Relaxed structures: I4/mmm HfH2(101) on I-42d AgAlTe2(110)

11 cells of HfH2(101) on 2 of AgAlTe2(110), with [1-5-1] along [1-10]; the film is strained by +4.0% and −1.1% in the plane and −1.3% along its normal. The learned potential PET-MAD placed the film on the substrate, for up to three pairs of terminations. DFT then relaxed up to 6 Å on each side of the interface, with the rest of the substrate held and the rest of the film rigid, and the same atoms of each slab alone.

The interface (18 Ag, 18 Al, 88 H, 44 Hf and 36 Te atoms), relaxed in r2SCAN+rVV10:
204
Lattice="5.355 7.1874 0 -9.6467 7.1874 0 0 0 43.2" pbc="T T F"
Te 0.201 2.845 6.703
Te -1.945 10.032 6.703
Te -4.881 6.291 7.35
Te 2.62 6.29 7.35
Ag -0.341 0.499 7.971
Al 2.142 3.804 7.965
Ag -2.487 7.686 7.971
Al -0.003 10.992 7.965
Ag -0.656 3.458 9.252
Ag -2.802 10.646 9.252
Te -3.523 2.705 9.44
Te -5.669 9.892 9.44
Al -5.912 7.269 9.528
Al 1.588 7.269 9.528
Te -8.35 6.293 9.675
Te -0.849 6.293 9.675
Te -4.636 6.362 11.664
Te 2.865 6.362 11.664
Al 0 0 11.755
Te 0.079 2.622 11.845
Ag -4.823 3.594 11.755
Ag 2.677 3.594 11.755
Al -2.146 7.187 11.755
Te -2.067 9.81 11.845
Te -0.994 6.216 13.904
Te -3.14 13.403 13.904
Al -1.073 3.594 13.995
Ag -5.896 7.187 13.995
Ag 1.605 7.187 13.995
Al -3.219 10.781 13.995
Te -3.563 2.768 14.086
Te -5.709 9.956 14.086
Te 0.187 2.768 16.145
Te -1.959 9.956 16.145
Ag 0 0 16.236
Al -4.823 3.594 16.236
Al 2.677 3.594 16.236
Ag -2.146 7.187 16.236
Te -4.745 6.216 16.327
Te 2.756 6.216 16.327
Te -5.818 9.81 18.386
Te 1.683 9.81 18.386
Ag -1.073 3.594 18.477
Al -5.896 7.187 18.477
Al 1.605 7.187 18.477
Ag -3.219 10.781 18.477
Te -8.386 6.362 18.568
Te -0.886 6.362 18.568
Te -4.619 6.322 20.639
Te 2.901 6.366 20.578
Al 0.013 0.135 20.665
Al -2.161 7.203 20.705
Ag -6.97 10.776 20.73
Te -1.917 9.82 20.797
Te 0.04 2.733 20.874
Ag -4.595 3.491 20.903
Ag 1.349 7.413 22.586
Te -8.376 6.28 22.704
Al -3.202 10.865 22.817
Te -1.152 6.221 22.935
Te -5.592 9.919 22.962
Al -1.172 3.506 23.112
Ag -5.746 7.166 23.12
Te -3.672 2.882 23.468
Te 3.269 6.558 24.64
Te 0.624 3.07 25.078
Al 0.95 7.742 25.226
Al -6.41 11.141 25.194
Te -2.345 10.596 25.339
Te -4.749 5.824 25.395
Ag -7.953 7.037 25.388
Ag -1.954 7.519 25.395
H -0.955 5.941 27.041
H -3.651 3.965 27.096
H 4.983 6.692 27.078
H -7.096 8.763 27.082
H 2.144 4.662 27.17
H 1.882 7.989 27.165
H -0.794 2.704 27.325
H -6.862 5.406 27.299
H -1.163 9.27 27.342
H -4.377 10.589 27.28
H -4.04 7.451 27.367
Hf -0.308 11.027 27.531
Hf 3.041 6.4 27.636
Hf -3.456 12.374 27.629
Hf 0.527 1.228 27.669
Hf 0.152 4.453 27.735
Hf -2.882 5.835 27.691
Hf -6.011 7.193 27.673
Hf -0.097 7.695 27.747
Hf -3.157 9.101 27.785
Hf -2.646 2.501 27.925
Hf -6.25 10.418 27.882
H 1.387 2.944 28.401
H -1.747 4.268 28.432
H -4.815 5.565 28.402
H 1.114 6.166 28.399
H -7.933 6.898 28.418
H 3.949 8.118 28.392
H 0.761 9.462 28.427
H -2.227 10.847 28.398
H -5.363 12.151 28.417
H -2.003 7.505 28.463
H -5.085 8.856 28.455
H 0.683 1.176 29.73
H -5.829 7.054 29.738
H -0.203 10.977 29.689
H -3.281 12.296 29.702
H 0.384 4.417 29.775
H -2.732 5.745 29.758
H 3.235 6.382 29.756
H 0.104 7.682 29.817
H -2.998 9.018 29.806
H -2.437 2.455 29.864
H -6.115 10.314 29.896
Hf -4.663 5.501 30.422
Hf -7.773 6.83 30.432
Hf -2.105 10.766 30.438
Hf 1.565 2.888 30.482
Hf -1.552 4.21 30.482
Hf 1.297 6.141 30.453
Hf -1.841 7.461 30.469
Hf 4.111 8.092 30.457
Hf -4.957 8.781 30.503
Hf 0.952 9.437 30.47
Hf -5.218 12.052 30.458
H -0.356 2.631 31.09
H -3.471 3.953 31.101
H 2.507 4.599 31.1
H -6.566 5.279 31.072
H -0.622 5.914 31.091
H -3.753 7.206 31.089
H 2.19 7.862 31.103
H -6.871 8.524 31.099
H -0.95 9.181 31.084
H -4.016 10.495 31.102
H -4.317 13.758 31.078
H -0.957 0.803 32.473
H 1.867 2.763 32.473
H -1.25 4.07 32.473
H -4.368 5.377 32.473
H 1.574 6.03 32.473
H -7.486 6.683 32.473
H -1.544 7.337 32.473
H -4.662 8.644 32.473
H 1.28 9.297 32.473
H -1.837 10.604 32.473
H -4.955 11.911 32.473
Hf -0.066 2.519 33.111
Hf -3.183 3.826 33.111
Hf 2.759 4.479 33.111
Hf -6.301 5.133 33.111
Hf -0.359 5.786 33.111
Hf -3.477 7.093 33.111
Hf 2.465 7.746 33.111
Hf -6.595 8.4 33.111
Hf -0.653 9.053 33.111
Hf -3.77 10.36 33.111
Hf -4.064 13.627 33.111
H -1.98 2.273 33.813
H 0.844 4.233 33.813
H -2.274 5.54 33.813
H 3.668 6.194 33.813
H -5.392 6.847 33.813
H 0.55 7.5 33.813
H -8.509 8.154 33.813
H -2.567 8.807 33.813
H -5.685 10.114 33.813
H 0.257 10.767 33.813
H -2.861 12.074 33.813
H 0.202 2.383 35.168
H -2.915 3.69 35.168
H 3.026 4.343 35.168
H -6.033 4.997 35.168
H -0.091 5.65 35.168
H -3.209 6.957 35.168
H 2.733 7.61 35.168
H -6.327 8.264 35.168
H -0.385 8.917 35.168
H -3.502 10.224 35.168
H -3.796 13.491 35.168
Hf -1.707 2.139 35.806
Hf 1.118 4.099 35.806
Hf -2 5.406 35.806
Hf 3.942 6.06 35.806
Hf -5.118 6.713 35.806
Hf 0.824 7.366 35.806
Hf -8.236 8.02 35.806
Hf -2.293 8.673 35.806
Hf -5.411 9.98 35.806
Hf 0.531 10.633 35.806
Hf -2.587 11.94 35.806
H -0.55 0.604 36.582
H -0.843 3.871 36.582
H -3.961 5.178 36.582
H 1.981 5.832 36.582
H -7.079 6.485 36.582
H -1.137 7.138 36.582
H -4.255 8.445 36.582
H 1.687 9.099 36.582
H -7.372 9.752 36.582
H -1.431 10.405 36.582
H -4.548 11.712 36.582

The strained slab of I4/mmm HfH2(101) alone (88 H and 44 Hf atoms), relaxed in r2SCAN+rVV10:
132
Lattice="5.355 7.1874 0 -9.6467 7.1874 0 0 0 23.04" pbc="T T F"
H -0.82 2.836 6.708
H -3.938 4.143 6.708
H 2.004 4.796 6.708
H -7.056 5.45 6.708
H -1.114 6.103 6.708
H 4.828 6.756 6.708
H -4.231 7.41 6.708
H 1.711 8.063 6.708
H -7.349 8.717 6.708
H -1.407 9.37 6.708
H -4.525 10.677 6.708
Hf 0.329 1.311 7.532
Hf -2.789 2.618 7.532
Hf 0.036 4.578 7.532
Hf -3.082 5.885 7.532
Hf 2.86 6.538 7.532
Hf -6.2 7.192 7.532
Hf -0.258 7.845 7.532
Hf -3.376 9.152 7.532
Hf -6.493 10.459 7.532
Hf -0.551 11.112 7.532
Hf -3.669 12.419 7.532
H 1.24 3.02 8.125
H -1.878 4.327 8.124
H -4.995 5.633 8.125
H 0.947 6.287 8.125
H -8.113 6.94 8.125
H -2.171 7.594 8.124
H 3.771 8.247 8.125
H -5.289 8.9 8.125
H 0.653 9.554 8.125
H -2.465 10.861 8.125
H -5.582 12.168 8.125
H 0.592 1.192 9.493
H -2.526 2.499 9.493
H 0.299 4.46 9.493
H -2.819 5.766 9.493
H 3.123 6.42 9.493
H -5.937 7.073 9.493
H 0.005 7.726 9.493
H -3.113 9.033 9.493
H -6.23 10.34 9.493
H -0.288 10.993 9.493
H -3.406 12.3 9.493
Hf 1.516 2.898 10.195
Hf -1.601 4.205 10.195
Hf -4.719 5.511 10.195
Hf 1.223 6.165 10.195
Hf -7.837 6.818 10.195
Hf -1.895 7.472 10.195
Hf 4.047 8.125 10.195
Hf -5.013 8.778 10.195
Hf 0.929 9.432 10.195
Hf -2.188 10.739 10.195
Hf -5.306 12.045 10.195
H -0.403 2.655 10.829
H -3.521 3.962 10.829
H 2.421 4.616 10.829
H -6.639 5.269 10.829
H -0.697 5.922 10.829
H -3.814 7.229 10.829
H 2.128 7.883 10.829
H -6.932 8.536 10.829
H -0.99 9.189 10.829
H -4.108 10.496 10.829
H -4.401 13.763 10.829
H -1.005 0.823 12.204
H 1.819 2.783 12.204
H -1.299 4.09 12.204
H -4.416 5.397 12.204
H 1.526 6.05 12.204
H -7.534 6.703 12.204
H -1.592 7.357 12.204
H -4.71 8.664 12.204
H 1.232 9.317 12.204
H -1.886 10.624 12.204
H -5.003 11.931 12.204
Hf -0.114 2.539 12.841
Hf -3.232 3.846 12.841
Hf 2.71 4.499 12.841
Hf -6.349 5.153 12.841
Hf -0.407 5.806 12.841
Hf -3.525 7.113 12.841
Hf 2.417 7.766 12.841
Hf -6.643 8.42 12.841
Hf -0.701 9.073 12.841
Hf -3.818 10.38 12.841
Hf -4.112 13.647 12.841
H -2.029 2.293 13.544
H 0.796 4.253 13.544
H -2.322 5.56 13.544
H 3.62 6.214 13.544
H -5.44 6.867 13.544
H 0.502 7.52 13.544
H -8.557 8.174 13.544
H -2.615 8.827 13.544
H -5.733 10.134 13.544
H 0.209 10.787 13.544
H -2.909 12.094 13.544
H 0.154 2.403 14.899
H -2.964 3.71 14.899
H 2.978 4.363 14.899
H -6.081 5.017 14.899
H -0.139 5.67 14.899
H -3.257 6.977 14.899
H 2.685 7.63 14.899
H -6.375 8.284 14.899
H -0.433 8.937 14.899
H -3.551 10.244 14.899
H -3.844 13.511 14.899
Hf -1.755 2.159 15.537
Hf 1.069 4.119 15.537
Hf -2.048 5.426 15.537
Hf 3.894 6.08 15.537
Hf -5.166 6.733 15.537
Hf 0.776 7.386 15.537
Hf -8.284 8.04 15.537
Hf -2.342 8.693 15.537
Hf -5.46 10 15.537
Hf 0.482 10.653 15.537
Hf -2.635 11.96 15.537
H -0.598 0.624 16.313
H -0.892 3.891 16.313
H -4.01 5.198 16.313
H 1.932 5.852 16.313
H -7.127 6.505 16.313
H -1.185 7.158 16.313
H -4.303 8.465 16.313
H 1.639 9.119 16.313
H -7.421 9.772 16.313
H -1.479 10.425 16.313
H -4.596 11.732 16.313
